Relaxed point defects in TaNb2O7F (Cmmm)

Each is one defect in a periodic cell, named by the atoms that it adds and removes. Nearby atoms may have rearranged, and its site needn't be the most stable one. Unless it was free, the lattice is the bulk crystal's, which may come from another functional.

O in place of one Nb atom (F6Nb11O43Ta6, charge -4, atomic moments summing to 0.9 μB), loosely relaxed in r2SCAN:
66
Lattice="3.227 5.359 -7.6824 -3.227 5.359 7.6824 6.4539 0 7.6824" pbc="T T T"
O 3.201 5.264 -5.711
O 1.976 6.916 -3.905
O 1.973 3.814 -3.768
Ta 3.224 5.389 -3.819
O 3.124 5.4 -1.907
Nb 3.228 8.605 -0.163
O 4.468 6.906 -0.067
Ta 0.002 0.145 0.046
Nb 3.21 2.128 0.031
O 4.502 3.825 -0.049
Ta 3.165 5.325 0.031
F 6.356 5.31 0.047
Nb 0.008 7.526 0.02
O 1.226 9.173 -0.018
O 1.423 1.33 0.065
O 2.112 3.762 0.103
O 2.024 6.941 0.051
F 0.024 5.599 0.266
O -0.014 3.277 1.836
O 6.453 3.323 1.928
O 3.208 8.742 1.934
O 3.349 1.947 1.962
O 3.343 5.398 1.955
O 6.329 7.32 1.953
O 0.009 7.561 1.975
Nb -0.007 3.254 3.557
F 0.016 5.376 3.726
F 3.237 0.002 3.849
O 1.254 1.535 3.8
Nb 6.455 3.258 3.789
O 1.999 3.82 3.78
F 6.446 5.377 3.809
O 1.992 6.925 3.796
Nb 6.463 7.51 3.849
Nb 3.215 8.61 3.755
O 5.217 1.566 3.88
Nb 3.231 2.144 3.858
O 4.465 3.824 3.907
Ta 3.226 5.38 3.87
O 4.464 6.924 3.917
Nb -0.002 7.499 3.863
O 5.211 9.179 3.85
O 1.233 9.188 3.953
O 3.184 1.956 5.743
O 6.473 3.293 5.711
O -0.02 3.386 5.714
O 3.266 8.746 5.743
O 3.146 5.363 5.767
O 0.031 7.294 5.763
O 6.487 7.336 5.752
O 6.478 3.388 6.977
Nb 3.218 8.596 7.609
O 5.048 1.354 7.714
Nb 3.253 2.116 7.707
O 1.955 3.791 7.706
O 4.346 3.771 7.702
F 0.131 5.309 7.693
Ta 3.272 5.311 7.724
O 2.001 6.933 7.66
O 4.453 6.906 7.664
O 5.212 9.166 7.676
O 3.146 5.4 9.627
O 4.444 3.823 11.475
O 4.49 6.889 11.491
Ta 3.216 5.385 11.565
O 3.234 5.354 13.445

Ta in place of one F atom (F5Nb12O42Ta7, charge +2), loosely relaxed in r2SCAN:
66
Lattice="3.227 5.359 -7.6824 -3.227 5.359 7.6824 6.4539 0 7.6824" pbc="T T T"
O 3.148 5.282 -5.698
Ta 3.214 5.255 -3.809
O 2.004 3.673 -3.708
O 2.007 6.804 -3.64
O 3.249 4.891 -1.767
O 1.248 1.696 -0.152
Nb 3.211 2.923 -0.219
O 4.701 6.918 -0.192
F 6.764 5.354 -0.06
O 1.728 6.916 -0.122
Nb 3.212 8.363 -0.073
Ta 3.212 5.641 0.049
O 1.733 4.106 0.279
O 4.673 4.098 0.328
O 3.216 1.651 1.493
O 6.702 3.333 1.915
O 3.208 5.562 1.926
O 6.427 7.359 1.91
O 3.173 8.589 1.892
O -0.2 3.221 1.959
O 0.02 7.314 2.007
O 4.459 3.704 3.612
O 5.247 1.467 3.669
Nb 6.463 3.139 3.739
O 2.008 3.694 3.687
F 0.014 5.266 3.73
Nb 3.251 2 3.823
Nb 0.001 3.145 3.782
Ta 3.244 5.247 3.849
F 6.463 5.304 3.803
Nb 3.226 8.495 3.779
O 5.213 9.095 3.752
O 1.24 1.436 3.899
O 4.468 6.839 3.889
Nb 0.016 7.363 3.929
O 1.227 9.04 3.899
O 2.005 6.826 3.969
Nb 6.453 7.386 3.972
O 3.343 1.99 5.62
O 6.327 3.439 5.745
O 3.297 8.868 5.736
O 0.059 3.498 5.783
O 3.286 5.203 5.755
O 6.373 7.377 5.811
O 0.001 6.829 5.903
O 1.975 7.056 7.517
Nb 6.396 3.31 7.597
O 4.241 3.732 7.633
Ta 0.006 5.816 7.629
O 4.365 6.99 7.609
Nb 3.23 8.683 7.6
Ta 6.441 0.068 7.672
O 5.295 1.607 7.739
O -1.502 4.569 7.739
Ta 3.226 5.424 7.688
O 5.423 9.109 7.724
Nb 3.352 2.015 7.776
O 1.503 4.545 7.837
F 6.085 5.332 7.775
Nb 6.291 7.369 7.804
O 3.452 5.341 9.586
F -0.008 5.288 11.338
Ta 3.242 5.252 11.515
O 4.448 3.702 11.634
O 4.479 6.816 11.65
O 3.08 5.31 13.461

Ta in place of one F atom (F5Nb12O42Ta7, charge +4), relaxed in r2SCAN:
66
Lattice="3.227 5.359 -7.6824 -3.227 5.359 7.6824 6.4539 0 7.6824" pbc="T T T"
O 3.132 5.368 -5.701
O 1.997 3.781 -3.847
O 2.008 6.952 -3.843
Ta 3.18 5.363 -3.698
F 6.501 5.36 -3.708
O 2.929 5.369 -1.85
O 1.363 1.327 -0.122
Nb 0.042 7.423 -0.098
O 1.379 9.421 -0.112
O 2.002 3.702 0.019
O 4.502 3.854 0.006
Ta 3.234 5.346 0.042
F 0.082 5.358 0.01
F 6.644 5.35 0.023
O 4.508 6.843 0.017
O 2.017 7.021 0.031
Nb 3.276 2.12 0.16
Ta 9.506 5.349 0.167
Nb 3.275 8.596 0.163
O 0.028 3.37 1.91
O 6.545 3.386 1.905
O 2.944 5.36 1.906
O 6.557 7.328 1.902
O 0.02 7.353 1.915
O 3.224 1.726 1.952
O 3.229 8.977 1.952
Nb 0.025 3.183 3.727
Nb 0.031 7.542 3.729
Nb 6.46 3.237 3.805
O 1.989 3.753 3.842
O 4.455 3.815 3.754
Ta 3.227 5.358 3.788
F 6.481 5.364 3.826
O 4.468 6.895 3.776
O 2.002 6.975 3.842
Nb 6.465 7.478 3.791
O 1.232 1.507 3.937
O 5.24 1.588 3.885
Nb 3.224 2.109 3.905
Nb 3.218 8.611 3.919
O 5.226 9.138 3.862
O 1.222 9.211 3.941
F -0.036 5.364 3.963
O 6.505 3.436 5.74
O 3.075 5.352 5.7
O 6.529 7.332 5.742
O 3.276 1.974 5.77
O -0.065 3.715 5.783
O -0.058 7.027 5.781
O 3.288 8.753 5.777
Ta -1.056 5.372 6.002
O 5.295 1.637 7.604
Nb 6.48 3.271 7.585
Ta 3.231 5.352 7.567
O 4.507 6.849 7.626
O 5.294 9.064 7.64
Nb 3.245 2.124 7.688
O 2.013 3.774 7.684
O 4.491 3.842 7.657
O 2.021 6.932 7.682
Nb 3.254 8.564 7.701
O 3.158 5.374 9.543
Ta 3.134 5.354 11.366
O 4.468 3.837 11.517
O 4.478 6.88 11.54
O 3.433 5.348 13.434

Ta in place of one F atom (F5Nb12O42Ta7, charge +6), loosely relaxed in r2SCAN:
66
Lattice="3.227 5.359 -7.6824 -3.227 5.359 7.6824 6.4539 0 7.6824" pbc="T T T"
O 3.113 5.361 -5.651
O 2.013 3.717 -3.785
O 2.023 7.013 -3.787
Ta 3.175 5.36 -3.659
O 2.888 5.372 -1.817
O 1.383 1.264 -0.227
O 1.39 9.484 -0.22
O 1.993 3.71 0.038
O 4.492 3.878 0.031
O 4.501 6.838 0.046
Nb 3.282 2.197 0.102
F 0.048 5.357 0.061
Ta 3.19 5.361 0.072
F 6.643 5.356 0.07
O 1.998 7.021 0.052
Nb 3.273 8.528 0.109
Ta 9.491 5.353 0.223
O 3.163 1.737 1.876
O 0.011 3.318 1.94
O 6.621 3.288 1.909
O 2.89 5.356 1.928
O 0.005 7.411 1.944
O 6.629 7.434 1.912
O 3.158 8.989 1.88
Nb 0.071 3.207 3.734
Nb 0.079 7.514 3.74
O 5.262 1.643 3.77
Nb 6.474 3.264 3.784
O 2.03 3.71 3.844
O 4.49 3.846 3.762
F 0.095 5.363 3.837
Ta 3.24 5.352 3.799
F 6.534 5.357 3.781
O 4.5 6.855 3.78
O 2.044 7.01 3.827
Nb 6.477 7.434 3.782
O 5.252 9.066 3.75
Nb 3.233 2.096 3.875
Nb 3.226 8.613 3.88
O 1.251 1.483 3.977
O 1.238 9.228 3.994
O 6.513 3.398 5.749
Ta -1.323 5.36 5.726
O 2.993 5.359 5.696
O 3.326 1.968 5.754
O 6.53 7.348 5.753
O 3.329 8.752 5.754
O -0.004 3.9 5.871
O 0 6.819 5.872
Ta 3.223 5.351 7.545
Nb 6.445 3.291 7.571
O 4.47 3.844 7.596
O 4.48 6.856 7.58
Nb 6.449 7.412 7.576
O 5.303 1.651 7.672
Nb 3.253 2.123 7.667
O 1.979 3.776 7.711
O 1.991 6.941 7.708
Nb 3.247 8.578 7.669
O 5.295 9.059 7.683
O 3.265 5.367 9.534
Ta 3.014 5.351 11.324
F 0.158 5.358 11.594
O 4.538 4.014 11.786
O 4.54 6.719 11.784
O 3.17 5.359 13.439

Ta in place of one F atom (F5Nb12O42Ta7, charge +3, atomic moments summing to 0.9 μB), loosely relaxed in r2SCAN:
66
Lattice="3.227 5.359 -7.6824 -3.227 5.359 7.6824 6.4539 0 7.6824" pbc="T T T"
O 3.138 5.301 -5.692
Ta 3.215 5.234 -3.812
O 2.009 3.659 -3.73
O 2.016 6.794 -3.611
O 3.245 4.825 -1.729
Nb 3.204 3.026 -0.273
O 1.28 1.698 -0.152
O 1.798 6.977 -0.153
O 4.636 6.962 -0.207
Nb 3.217 8.442 -0.111
Ta 0.017 0.069 0.003
F 6.769 5.349 -0.035
Ta 3.207 5.62 0.099
O 1.715 4.158 0.318
O 4.677 4.143 0.364
O 3.209 1.716 1.493
O 6.703 3.299 1.91
O 3.2 5.571 1.949
O 6.396 7.344 1.89
O 3.204 8.493 1.893
O -0.2 3.174 1.951
O 0.077 7.314 1.962
O 4.465 3.697 3.638
O 5.249 1.451 3.703
Nb 6.467 3.126 3.727
O 2.014 3.674 3.671
F 0.02 5.26 3.687
Nb 3.251 1.985 3.82
Nb 0.009 3.128 3.77
F 6.48 5.29 3.777
Nb 3.234 8.481 3.76
O 5.219 9.075 3.773
O 1.24 1.42 3.927
Ta 3.239 5.232 3.892
O 4.476 6.81 3.938
Nb 0.024 7.351 3.881
Nb 6.46 7.365 3.943
O 1.235 9.036 3.877
O 2.012 6.819 3.984
O 3.325 1.968 5.627
O 3.273 8.886 5.749
O 6.364 3.446 5.759
O 0.065 3.575 5.767
O 3.209 5.153 5.787
O 6.4 7.366 5.805
O -0.008 6.904 5.878
O 1.928 7.067 7.517
Nb 6.388 3.321 7.598
O 4.217 3.721 7.643
Ta -0.017 5.934 7.633
O 4.341 6.977 7.592
Nb 3.222 8.686 7.59
O 5.302 1.599 7.703
Ta 3.184 5.424 7.714
O 5.442 9.095 7.727
Nb 3.356 1.998 7.751
O -1.455 4.572 7.818
F 6.072 5.336 7.786
Nb 6.278 7.358 7.756
O 1.426 4.589 7.89
O 3.426 5.326 9.591
F -0.002 5.274 11.282
Ta 3.251 5.236 11.528
O 4.453 3.681 11.605
O 4.485 6.8 11.622
O 3.149 5.276 13.482

Ta in place of one O atom (F6Nb12O41Ta7, charge +3), relaxed in r2SCAN:
66
Lattice="3.227 5.359 -7.6824 -3.227 5.359 7.6824 6.4539 0 7.6824" pbc="T T T"
O 3.395 5.425 -5.745
Ta 3.257 5.336 -3.776
F 6.487 5.344 -3.765
O 2.022 6.879 -3.811
O 2.005 3.723 -3.55
O 3.332 5.289 -1.883
Ta 1.367 2.135 -1.786
O 1.915 3.592 -0.294
O 1.961 6.918 -0.085
Ta 3.144 5.324 -0.003
F 6.382 5.366 -0.011
Nb 3.149 8.589 0.012
O 1.166 9.138 -0.04
F -0.007 5.389 0.112
Ta 9.625 5.373 0.095
O 4.384 6.863 0.117
Nb 3.293 2.068 0.186
O 4.427 3.815 0.212
O 6.7 3.426 1.875
O 2.794 5.222 1.881
O 0.012 7.418 1.868
O 6.487 7.376 1.944
O 3.25 8.822 1.931
O 2.993 1.866 1.992
O 0.132 3.283 1.991
O 4.446 3.785 3.629
Nb 6.406 3.271 3.699
Ta 3.226 5.325 3.723
F 6.484 5.349 3.743
O 4.478 6.881 3.701
Nb 0.13 7.435 3.71
O 5.267 1.547 3.832
F 0.069 5.343 3.754
O 2.06 6.927 3.826
Nb 6.491 7.454 3.844
Nb 3.264 8.593 3.806
O 1.245 9.14 3.77
Nb 3.241 2.077 3.937
Nb 0.045 3.202 3.922
O 1.25 1.507 4.008
O 2.023 3.747 3.982
O 5.252 9.174 4.006
O 6.292 3.442 5.746
O 3.257 5.362 5.686
O 6.416 7.165 5.734
O 3.317 1.972 5.808
O -0.009 3.471 5.804
O 0.118 7.258 5.767
O 3.119 8.727 5.752
Ta 3.2 5.356 7.53
O 5.199 9.259 7.483
Nb 6.409 7.491 7.589
Nb 3.171 8.627 7.618
Nb 3.123 2.1 7.731
O 1.932 3.809 7.66
O 4.344 3.782 7.707
F -0.132 5.354 7.742
O 4.434 6.946 7.65
O 5.173 1.524 7.783
Nb 6.277 3.299 7.826
O 2.012 6.904 7.756
O 3.264 5.327 9.583
Ta 3.247 5.305 11.375
O 4.527 6.898 11.494
O 4.481 3.786 11.59
O 3.691 5.752 13.542

Ta in place of one O atom (F6Nb12O41Ta7, charge +5), loosely relaxed in r2SCAN:
66
Lattice="3.227 5.359 -7.6824 -3.227 5.359 7.6824 6.4539 0 7.6824" pbc="T T T"
O 3.235 5.381 -5.728
Ta 3.228 5.361 -3.754
O 2.018 6.938 -3.766
O 1.996 3.702 -3.569
Ta 1.353 2.053 -1.851
O 3.219 5.291 -1.857
O 1.962 3.525 -0.292
Ta 3.165 5.304 0.021
F 6.46 5.346 0.024
O 1.992 6.945 -0.044
Nb 3.197 8.575 0.036
O 1.198 9.166 -0.01
Ta 9.57 5.32 0.107
F 0.076 5.356 0.094
O 4.419 6.834 0.114
Nb 3.365 2.047 0.269
O 4.455 3.816 0.253
O 6.767 3.382 1.847
O -0.101 7.433 1.847
O 2.724 5.22 1.888
O 3.272 8.869 1.927
O 2.935 1.923 2.001
O 0.222 3.18 2.003
O 6.509 7.327 1.95
Nb 6.369 3.352 3.593
O 4.44 3.841 3.641
Nb 0.145 7.47 3.631
F 0.079 5.354 3.68
Ta 3.193 5.355 3.724
O 4.461 6.904 3.691
O 5.252 1.613 3.752
F 6.493 5.36 3.759
O 2.042 6.971 3.831
Nb 6.496 7.493 3.833
Nb 3.259 8.619 3.78
O 1.236 9.178 3.759
F 3.285 0.011 3.889
O 1.241 1.508 4.048
Nb 3.227 2.1 3.988
Nb 0.028 3.242 3.989
O 2.018 3.745 4.016
O 5.238 9.171 4.057
O 6.373 3.277 5.741
O 3.197 5.372 5.684
O 6.412 7.128 5.722
O 3.051 8.766 5.736
O 3.374 1.941 5.825
O -0.031 3.537 5.823
O 0.002 7.18 5.788
O 5.216 9.202 7.4
Ta 3.24 5.358 7.53
Nb 6.475 7.48 7.54
Nb 3.206 8.62 7.546
O 1.976 3.762 7.646
O 4.459 6.92 7.617
Nb 3.161 2.091 7.748
O 4.411 3.809 7.735
O 2.027 6.922 7.744
O 5.238 1.564 7.774
F -0.063 5.374 7.774
Nb 6.316 3.312 7.932
O 3.17 5.323 9.569
Ta 3.169 5.324 11.36
O 4.469 3.834 11.526
O 4.493 6.901 11.544
O 3.601 5.711 13.519

Ta in place of one O atom (F6Nb12O41Ta7, charge +7), loosely relaxed in r2SCAN:
66
Lattice="3.227 5.359 -7.6824 -3.227 5.359 7.6824 6.4539 0 7.6824" pbc="T T T"
O 2.014 4.073 -4.296
O 2.021 6.618 -4.315
Ta 3.357 5.362 -3.479
O 3.016 5.343 -1.761
O 4.403 3.758 -0.063
O 4.415 6.962 -0.074
Nb 3.214 2.119 -0.035
F 6.397 5.356 0.011
Nb 3.211 8.614 -0.039
O 1.181 1.59 0.079
Nb -0.013 3.281 0.135
Nb -0.007 7.459 0.144
O 1.176 9.144 0.122
O 1.957 3.848 0.2
O 1.965 6.887 0.173
Ta 3.186 5.367 0.251
O 3.187 1.942 1.898
O 6.381 3.811 1.915
Ta 7.53 5.357 1.929
O 6.377 6.898 1.914
O 3.203 8.757 1.896
O -0.061 3.519 1.964
O 3.606 5.364 2.046
O -0.047 7.159 1.962
O 5.282 1.478 3.65
O 5.272 9.242 3.662
F 3.199 0.002 3.802
Nb 3.28 2.075 3.758
Nb 3.277 8.652 3.759
O 1.221 9.161 3.82
O 1.228 1.574 3.875
Nb 0.076 3.29 3.877
O 4.451 3.681 3.885
O 2.012 3.856 3.924
Ta 3.292 5.37 3.931
F 6.409 5.357 3.89
O 2.018 6.884 3.943
O 4.464 7.037 3.882
Nb 0.073 7.458 3.868
Nb 6.398 3.161 3.965
Nb 6.407 7.552 3.973
F -0.023 5.361 4.068
O -0.244 3.146 5.736
O -0.216 7.572 5.734
O 3.362 1.82 5.772
O 6.532 3.296 5.778
O 3.758 5.358 5.759
O 6.525 7.421 5.786
O 3.345 8.889 5.774
Ta -3.066 5.36 7.343
Nb 3.135 2.143 7.543
F -0.125 5.363 7.457
O 1.978 3.881 7.562
Ta 3.309 5.359 7.571
F 6.347 5.359 7.595
O 1.985 6.838 7.576
Nb 3.128 8.569 7.55
O 4.445 3.626 7.657
O 4.45 7.08 7.669
O 5.238 9.446 8.141
O 5.245 1.251 8.158
O 3.656 5.345 9.446
Ta 3.376 5.356 11.26
O 4.488 3.7 11.483
O 4.496 6.999 11.488
O 3.201 5.347 13.279

Ta in place of one O atom (F6Nb12O41Ta7, charge +4, atomic moments summing to 0.9 μB), loosely relaxed in r2SCAN:
66
Lattice="3.227 5.359 -7.6824 -3.227 5.359 7.6824 6.4539 0 7.6824" pbc="T T T"
O 3.386 5.436 -5.735
Ta 3.248 5.349 -3.77
F 6.489 5.359 -3.767
O 2.021 6.9 -3.773
O 2.006 3.752 -3.597
O 3.338 5.258 -1.872
Ta 1.373 2.082 -1.758
O 1.929 3.538 -0.279
O 1.961 6.91 -0.089
Ta 3.145 5.307 -0.001
F 6.389 5.354 0.004
Nb 3.15 8.578 0.015
O 1.166 9.125 -0.014
F 0.012 5.36 0.08
Ta 9.601 5.357 0.11
O 4.382 6.852 0.12
Nb 3.351 2.053 0.246
O 4.442 3.808 0.25
O 6.742 3.398 1.861
O 2.77 5.221 1.881
O -0.077 7.401 1.863
O 6.497 7.368 1.948
O 3.258 8.855 1.92
O 2.95 1.876 2.006
O 0.15 3.241 2.001
Nb 6.393 3.317 3.636
O 4.449 3.811 3.629
Ta 3.215 5.347 3.72
F 0.064 5.356 3.72
F 6.474 5.361 3.743
O 4.471 6.905 3.687
Nb 0.139 7.466 3.671
O 5.261 1.572 3.774
O 2.051 6.95 3.82
Nb 6.495 7.482 3.84
Nb 3.27 8.615 3.776
O 1.25 9.156 3.751
O 1.245 1.527 4.043
Nb 3.238 2.091 3.967
Nb 0.046 3.223 3.958
O 2.026 3.758 3.996
O 5.251 9.193 4.009
O 6.36 3.337 5.72
O 3.247 5.371 5.681
O 6.384 7.152 5.726
O 3.086 8.743 5.737
O 3.343 1.956 5.816
O -0.012 3.518 5.817
O 0.064 7.242 5.759
Ta 3.219 5.344 7.524
O 5.196 9.242 7.459
O 4.437 6.94 7.623
Nb 6.421 7.479 7.563
Nb 3.187 8.624 7.567
Nb 3.12 2.09 7.74
O 1.941 3.796 7.667
O 4.362 3.774 7.679
F -0.129 5.362 7.748
O 5.168 1.521 7.8
O 2.027 6.899 7.75
Nb 6.275 3.289 7.88
O 3.301 5.334 9.58
Ta 3.238 5.326 11.372
O 4.481 3.802 11.584
O 4.502 6.932 11.573
O 3.676 5.711 13.558

Ta in place of one O atom (F6Nb12O41Ta7, charge +6, atomic moments summing to 0.9 μB), relaxed in r2SCAN:
66
Lattice="3.227 5.359 -7.6824 -3.227 5.359 7.6824 6.4539 0 7.6824" pbc="T T T"
O 2.976 5.313 -5.596
F 6.491 5.319 -3.703
O 2.001 6.912 -3.734
O 1.964 3.581 -3.583
Ta 3.157 5.284 -3.64
Ta 1.451 2.162 -1.866
O 2.856 5.119 -1.728
O 1.751 3.046 -0.081
Nb 0.074 7.498 -0.135
F 0.184 5.435 0.083
F 6.585 5.386 0.074
Ta 3.304 5.468 0.054
O 4.502 6.911 0.087
O 2.062 7.048 0.077
Nb 3.208 8.712 0.052
O 4.488 3.873 0.188
O 1.162 9.216 0.192
Nb 3.494 2.095 0.263
Ta 9.438 5.255 0.25
O 6.765 3.324 1.848
O 2.688 5.061 1.788
O -0.282 7.435 1.834
O 6.591 7.455 1.917
O 3.379 9.018 1.928
O 3.043 1.8 2.004
O -0.036 3.391 2.047
O 2.061 6.982 3.475
Nb 6.34 3.279 3.61
Ta 3.123 5.283 3.648
Nb 0.14 7.402 3.591
O 4.417 3.816 3.671
F 6.51 5.336 3.679
O 4.451 6.829 3.68
O 5.256 1.536 3.762
F 0.153 5.36 3.789
Nb 6.45 7.441 3.817
Nb 3.256 8.594 3.754
O 1.211 9.173 3.769
O 1.991 3.637 3.939
Nb 3.201 2.008 3.973
Nb -0.009 3.169 4.007
O 5.237 9.139 3.998
O 1.202 1.397 4.145
O 2.865 5.503 5.55
O 6.419 3.388 5.722
O 6.531 7.184 5.731
O 3.024 8.684 5.711
O 3.422 1.897 5.819
O -0.084 3.547 5.836
O 0.143 7.362 5.778
O -2.493 5.897 6.358
O 5.219 9.172 7.294
Ta 3.215 5.421 7.358
O 4.396 3.903 7.475
O 4.504 6.895 7.451
Nb 3.258 8.642 7.532
O 1.991 3.817 7.59
Nb 3.235 2.181 7.712
F -0.06 5.449 7.668
O 5.337 1.67 7.787
Nb 6.251 3.455 7.918
O 2.14 6.966 7.875
O 3.281 5.253 9.435
Ta 3.197 5.269 11.192
O 4.445 3.826 11.613
O 4.477 6.766 11.616

Nb in place of one F atom (F5Nb13O42Ta6, charge +4), loosely relaxed in r2SCAN:
66
Lattice="3.227 5.359 -7.6824 -3.227 5.359 7.6824 6.4539 0 7.6824" pbc="T T T"
O 3.143 5.366 -5.698
O 2.005 3.778 -3.844
O 2.018 6.952 -3.842
Ta 3.195 5.362 -3.707
F 6.512 5.359 -3.715
O 2.947 5.371 -1.857
O 1.349 1.343 -0.119
O 1.363 9.403 -0.109
O 1.985 3.717 0.03
O 4.486 3.849 -0.008
Ta 3.218 5.347 0.037
F 0.051 5.359 0.005
F 6.612 5.351 0.021
O 4.494 6.852 0.008
O 2.001 7.006 0.045
Nb 3.258 2.131 0.142
Nb 3.253 8.582 0.147
Ta 9.5 5.352 0.163
O 3.226 1.737 1.941
O 0.024 3.37 1.913
O 6.536 3.379 1.904
O 2.996 5.357 1.91
O 6.548 7.336 1.903
O 0.016 7.355 1.914
O 3.224 8.972 1.941
Nb 0.039 3.185 3.725
Nb 0.047 7.54 3.725
Nb 6.471 3.239 3.8
O 2.003 3.753 3.837
O 4.466 3.813 3.771
Ta 3.24 5.358 3.797
F 6.49 5.363 3.826
O 4.48 6.897 3.792
O 2.016 6.972 3.832
Nb 6.481 7.475 3.787
O 5.235 9.136 3.846
O 1.246 1.509 3.93
O 5.251 1.588 3.869
Nb 3.24 2.108 3.895
F -0.01 5.363 3.932
Nb 3.23 8.611 3.908
O 1.234 9.209 3.937
O 6.505 3.422 5.745
O 3.081 5.352 5.708
O 6.529 7.337 5.746
O 3.28 1.975 5.768
O -0.035 3.696 5.791
O -0.027 7.046 5.786
O 3.288 8.75 5.773
Nb -1.053 5.371 5.987
O 5.279 1.635 7.627
Nb 6.451 3.277 7.585
Ta 3.218 5.353 7.579
O 4.49 6.858 7.622
Nb 6.472 7.423 7.583
Nb 3.231 2.125 7.68
O 1.993 3.782 7.695
O 4.473 3.838 7.654
O 2.003 6.924 7.692
Nb 3.235 8.567 7.691
O 5.276 9.07 7.654
O 3.195 5.374 9.552
Ta 3.142 5.354 11.377
O 4.482 3.842 11.557
O 4.494 6.875 11.577
O 3.377 5.35 13.447

Nb in place of one F atom (F5Nb13O42Ta6, charge +6), loosely relaxed in r2SCAN:
66
Lattice="3.227 5.359 -7.6824 -3.227 5.359 7.6824 6.4539 0 7.6824" pbc="T T T"
O 3.097 5.361 -5.644
O 2.015 3.716 -3.783
O 2.025 7.013 -3.787
Ta 3.174 5.36 -3.655
O 2.884 5.373 -1.814
O 1.382 1.274 -0.193
O 1.39 9.474 -0.188
O 1.992 3.712 0.042
O 4.49 3.881 0.04
F 0.047 5.358 0.047
Nb 3.279 2.202 0.112
Ta 3.185 5.361 0.073
F 6.633 5.357 0.081
O 4.5 6.836 0.057
O 1.997 7.018 0.056
Nb 3.27 8.523 0.118
Ta 9.499 5.354 0.233
O 3.176 1.738 1.884
O 0.019 3.311 1.934
O 6.623 3.28 1.909
O 2.877 5.355 1.93
O 0.013 7.419 1.938
O 6.632 7.447 1.912
O 3.171 8.989 1.888
Nb 0.073 3.204 3.728
Nb 0.081 7.516 3.734
O 5.264 1.637 3.785
Nb 6.475 3.261 3.783
O 2.033 3.705 3.846
O 4.492 3.846 3.766
F 0.11 5.363 3.83
Ta 3.242 5.35 3.794
F 6.538 5.357 3.786
O 4.502 6.855 3.783
O 2.047 7.014 3.827
Nb 6.477 7.435 3.782
O 5.254 9.071 3.765
Nb 3.237 2.093 3.88
Nb 3.23 8.615 3.885
O 1.253 1.48 3.975
O 1.24 9.23 3.992
O 6.525 3.383 5.748
Nb -1.311 5.358 5.731
O 2.973 5.36 5.688
O 3.323 1.962 5.759
O 6.544 7.367 5.752
O 3.326 8.759 5.759
O -0.008 3.874 5.866
O -0.005 6.846 5.868
Ta 3.221 5.351 7.532
Nb 6.442 3.287 7.57
O 4.469 3.845 7.59
O 4.478 6.854 7.574
Nb 6.446 7.416 7.574
O 5.3 1.645 7.667
Nb 3.251 2.12 7.669
O 1.975 3.773 7.697
O 1.987 6.944 7.694
Nb 3.244 8.581 7.671
O 5.293 9.065 7.678
O 3.226 5.367 9.517
Ta 3.024 5.351 11.31
F 0.148 5.357 11.596
O 4.539 4.009 11.748
O 4.54 6.723 11.745
O 3.181 5.359 13.44

Nb in place of one F atom (F5Nb13O42Ta6, charge +5, atomic moments summing to 0.8 μB), loosely relaxed in r2SCAN:
66
Lattice="3.227 5.359 -7.6824 -3.227 5.359 7.6824 6.4539 0 7.6824" pbc="T T T"
O 3.134 5.359 -5.67
O 2.02 3.743 -3.815
O 2.033 6.991 -3.821
Ta 3.195 5.364 -3.682
O 2.904 5.373 -1.835
O 1.337 1.337 -0.188
O 1.384 9.462 -0.164
O 1.981 3.717 0.047
O 4.477 3.86 0.016
F 0.042 5.35 0.036
O 4.488 6.841 0.032
Nb 3.261 2.171 0.099
F 6.613 5.348 0.058
Ta 3.188 5.354 0.059
O 1.99 7.013 0.053
Nb 3.254 8.545 0.111
Ta 9.49 5.338 0.198
O 3.186 1.735 1.897
O 6.577 3.311 1.91
O 0.002 3.357 1.926
O 2.93 5.364 1.924
O 0.015 7.393 1.931
O 6.585 7.423 1.909
O 3.187 8.97 1.902
Nb 0.074 3.202 3.732
Nb 0.084 7.529 3.737
O 5.272 1.62 3.816
Nb 6.49 3.252 3.8
O 2.034 3.724 3.828
O 4.492 3.836 3.76
Ta 3.258 5.357 3.802
F 6.535 5.365 3.793
O 4.506 6.872 3.794
O 2.048 7.003 3.826
Nb 6.498 7.459 3.785
O 5.255 9.099 3.793
Nb 3.252 2.102 3.863
F 0.078 5.368 3.865
Nb 3.244 8.615 3.886
O 1.26 1.493 3.956
O 1.248 9.227 3.976
O 3.015 5.352 5.699
O 3.302 1.977 5.755
O 6.494 3.431 5.752
O -0.006 3.778 5.823
Nb -1.226 5.37 5.815
O 0.002 6.963 5.822
O 6.533 7.355 5.756
O 3.309 8.75 5.765
Nb 6.443 3.26 7.583
O 4.463 3.831 7.615
Ta 3.214 5.336 7.558
O 4.474 6.843 7.594
Nb 6.439 7.399 7.584
O 5.276 1.63 7.67
Nb 3.235 2.113 7.66
O 1.97 3.776 7.702
O 1.986 6.922 7.703
Nb 3.229 8.561 7.678
O 5.274 9.052 7.689
O 3.229 5.368 9.541
Ta 3.089 5.351 11.352
F 0.123 5.36 11.618
O 4.532 3.944 11.712
O 4.537 6.786 11.727
O 3.217 5.349 13.456
